Relaxed structures from a DFT study of the step Si-H* + MoO2Cl2 → Si-MoO2Cl* + HCl on Si0.5Ge0.5(100)-(2×1), with one H on each dimer atom

They can include metastable forms, forms that only their symmetry keeps from distorting, and reference structures, such as a clean host or a free molecule. Many lattices were held, and may come from another functional. Learned potentials proposed many of the starting structures, and made any amorphous part.

A slab (1 Cl, 28 Ge, 23 H, 1 Mo, 2 O and 28 Si atoms), relaxed in r2SCAN+rVV10 with the first 32 atoms held:
83
Lattice="11.0667 0 0 0 11.0667 0 0 0 22" pbc="T T F"
H 3.598 0.842 4.765
H 9.121 0.841 4.755
H 4.704 1.916 4.771
H 10.257 1.954 4.786
H 0.807 3.582 4.787
H 6.372 3.599 4.766
H 1.93 4.685 4.779
H 7.483 4.721 4.796
H 9.133 6.326 4.794
H 3.584 6.371 4.75
H 4.724 7.489 4.786
H 10.237 7.505 4.794
H 0.831 9.102 4.799
H 6.342 9.119 4.792
H 1.928 10.234 4.766
H 7.467 10.225 4.768
Ge 2.767 0 5.709
Ge 8.3 0 5.709
Si 0 2.767 5.709
Ge 5.533 2.767 5.709
Ge 2.767 5.533 5.709
Si 8.3 5.533 5.709
Si 0 8.3 5.709
Si 5.533 8.3 5.709
Si 1.383 1.383 7.093
Ge 6.917 1.383 7.093
Si 4.15 4.15 7.093
Ge 9.683 4.15 7.093
Si 1.383 6.917 7.093
Si 6.917 6.917 7.093
Ge 4.15 9.683 7.093
Ge 9.683 9.683 7.093
Si 2.723 2.809 8.427
Si 8.256 8.301 8.441
Ge -0.001 0.045 8.518
Ge 8.334 2.738 8.541
Si 0.058 5.512 8.451
Ge 5.531 5.535 8.477
Ge 2.751 8.279 8.496
Si 5.55 11.046 8.469
Ge 4.111 1.38 9.743
Ge 9.678 6.903 9.735
Si 6.938 4.166 9.813
Si 1.398 9.703 9.82
Si 1.364 4.127 9.889
Ge 6.903 9.664 9.93
Si 9.715 1.398 9.99
Ge 4.159 6.922 9.981
Ge 5.547 2.768 11.121
Si 8.292 5.542 11.098
Ge 11.055 8.324 11.131
Si 2.771 11.049 11.125
Si 0.037 2.764 11.337
Ge 2.714 5.505 11.379
Si 5.526 8.309 11.408
Ge 8.339 11.056 11.399
Si 1.451 1.282 12.575
Ge 9.637 4.245 12.614
Si 7.001 6.837 12.563
Si 4.074 9.771 12.621
Ge 6.822 1.428 12.706
Ge 4.204 4.063 12.693
Ge 1.282 6.994 12.716
Si 9.77 9.601 12.68
Si 6.087 5.077 13.837
Si 0.491 10.601 13.831
Si 4.989 0.446 13.892
Ge 3.248 2.166 13.914
Ge 7.789 3.31 13.933
Si 10.513 6.056 13.915
Ge 8.779 7.776 13.888
Ge 2.249 8.896 13.911
H 0.145 11.026 15.219
H 5.345 0.043 15.281
H 2.806 2.518 15.35
H 10.837 5.647 15.311
H 8.324 8.143 15.309
H 8.177 3.001 15.395
H 2.618 8.586 15.368
O 5.29 7.757 15.63
Mo 5.1 6.105 15.937
Cl 2.931 5.503 16.23
O 6.107 5.645 17.206

A slab (1 Cl, 28 Ge, 23 H, 1 Mo, 2 O and 28 Si atoms), relaxed in rev-vdW-DF2 with the first 32 atoms held:
83
Lattice="11.0667 0 0 0 11.0667 0 0 0 22" pbc="T T F"
H 3.598 0.842 4.765
H 9.121 0.841 4.755
H 4.704 1.916 4.771
H 10.257 1.954 4.786
H 0.807 3.582 4.787
H 6.372 3.599 4.766
H 1.93 4.685 4.779
H 7.483 4.721 4.796
H 9.133 6.326 4.794
H 3.584 6.371 4.75
H 4.724 7.489 4.786
H 10.237 7.505 4.794
H 0.831 9.102 4.799
H 6.342 9.119 4.792
H 1.928 10.234 4.766
H 7.467 10.225 4.768
Ge 2.767 0 5.709
Ge 8.3 0 5.709
Si 0 2.767 5.709
Ge 5.533 2.767 5.709
Ge 2.767 5.533 5.709
Si 8.3 5.533 5.709
Si 0 8.3 5.709
Si 5.533 8.3 5.709
Si 1.383 1.383 7.093
Ge 6.917 1.383 7.093
Si 4.15 4.15 7.093
Ge 9.683 4.15 7.093
Si 1.383 6.917 7.093
Si 6.917 6.917 7.093
Ge 4.15 9.683 7.093
Ge 9.683 9.683 7.093
Si 2.72 2.813 8.439
Si 0.065 5.513 8.47
Ge 5.536 5.53 8.502
Ge 2.744 8.279 8.526
Si 8.251 8.296 8.459
Si 5.548 11.048 8.493
Ge 0.004 0.049 8.552
Ge 8.334 2.739 8.58
Ge 4.107 1.386 9.786
Ge 9.676 6.9 9.776
Si 1.364 4.124 9.916
Si 6.939 4.169 9.876
Si 1.402 9.706 9.879
Si 9.723 1.404 10.045
Ge 4.162 6.922 10.035
Ge 6.898 9.661 9.97
Ge 5.547 2.771 11.209
Si 8.29 5.545 11.172
Ge 11.052 8.326 11.207
Si 2.777 11.048 11.194
Si 0.052 2.767 11.388
Ge 2.705 5.497 11.445
Si 5.528 8.31 11.482
Ge 8.346 11.053 11.464
Si 1.452 1.286 12.644
Ge 9.65 4.244 12.697
Si 7.001 6.843 12.65
Si 4.078 9.771 12.702
Ge 6.825 1.414 12.816
Ge 4.198 4.072 12.814
Ge 1.282 6.993 12.824
Si 9.768 9.606 12.775
Si 0.484 10.621 13.925
Si 4.99 0.421 14.015
Ge 3.236 2.153 14.042
Si 6.094 5.101 13.968
Si 10.505 6.056 14.037
Ge 8.768 7.789 14
Ge 2.254 8.913 14.02
Ge 7.801 3.309 14.059
H 0.135 0.004 15.318
H 10.829 5.629 15.441
H 8.298 8.17 15.426
H 5.349 11.058 15.408
H 2.754 2.494 15.49
H 8.208 3.007 15.54
H 2.634 8.614 15.491
O 5.314 7.771 15.789
Mo 5.109 6.105 16.083
Cl 2.932 5.497 16.356
O 6.128 5.608 17.346

A slab (1 Cl, 28 Ge, 23 H, 1 Mo, 2 O and 28 Si atoms), relaxed in PBEsol with the first 32 atoms held:
83
Lattice="11.0667 0 0 0 11.0667 0 0 0 22" pbc="T T F"
H 3.598 0.842 4.765
H 9.121 0.841 4.755
H 4.704 1.916 4.771
H 10.257 1.954 4.786
H 0.807 3.582 4.787
H 6.372 3.599 4.766
H 1.93 4.685 4.779
H 7.483 4.721 4.796
H 9.133 6.326 4.794
H 3.584 6.371 4.75
H 4.724 7.489 4.786
H 10.237 7.505 4.794
H 0.831 9.102 4.799
H 6.342 9.119 4.792
H 1.928 10.234 4.766
H 7.467 10.225 4.768
Ge 2.767 0 5.709
Ge 8.3 0 5.709
Si 0 2.767 5.709
Ge 5.533 2.767 5.709
Ge 2.767 5.533 5.709
Si 8.3 5.533 5.709
Si 0 8.3 5.709
Si 5.533 8.3 5.709
Si 1.383 1.383 7.093
Ge 6.917 1.383 7.093
Si 4.15 4.15 7.093
Ge 9.683 4.15 7.093
Si 1.383 6.917 7.093
Si 6.917 6.917 7.093
Ge 4.15 9.683 7.093
Ge 9.683 9.683 7.093
Si 2.719 2.813 8.425
Si 8.253 8.3 8.442
Ge 11.066 0.049 8.525
Si 0.06 5.511 8.454
Ge 5.534 5.532 8.482
Ge 2.75 8.277 8.505
Si 5.551 11.047 8.475
Ge 8.333 2.738 8.553
Ge 4.109 1.387 9.749
Ge 9.671 6.899 9.742
Si 6.936 4.166 9.833
Si 1.398 9.705 9.831
Si 1.364 4.124 9.892
Ge 6.905 9.665 9.937
Si 9.717 1.401 10.005
Ge 4.162 6.919 9.994
Ge 5.542 2.772 11.149
Si 8.285 5.544 11.123
Ge 11.048 8.328 11.142
Si 2.771 11.052 11.134
Si 0.041 2.765 11.347
Ge 2.712 5.497 11.391
Si 5.53 8.31 11.419
Ge 8.343 11.057 11.416
Si 1.45 1.28 12.584
Ge 9.639 4.244 12.63
Si 6.997 6.845 12.591
Si 4.077 9.772 12.621
Ge 6.822 1.425 12.732
Ge 4.203 4.069 12.735
Ge 1.28 6.995 12.726
Si 9.773 9.602 12.703
Si 0.505 10.593 13.844
Si 4.982 0.439 13.908
Ge 3.243 2.155 13.937
Si 6.089 5.091 13.884
Si 10.508 6.063 13.929
Ge 8.78 7.78 13.906
Ge 2.262 8.892 13.915
Ge 7.785 3.318 13.955
H 0.168 11.023 15.247
H 5.332 0.019 15.308
H 10.842 5.655 15.338
H 8.325 8.145 15.335
H 2.791 2.503 15.386
H 8.18 3.013 15.431
H 2.657 8.565 15.372
O 5.361 7.626 15.93
Mo 5.151 5.953 16.077
Cl 2.996 5.358 16.397
O 6.188 5.364 17.271
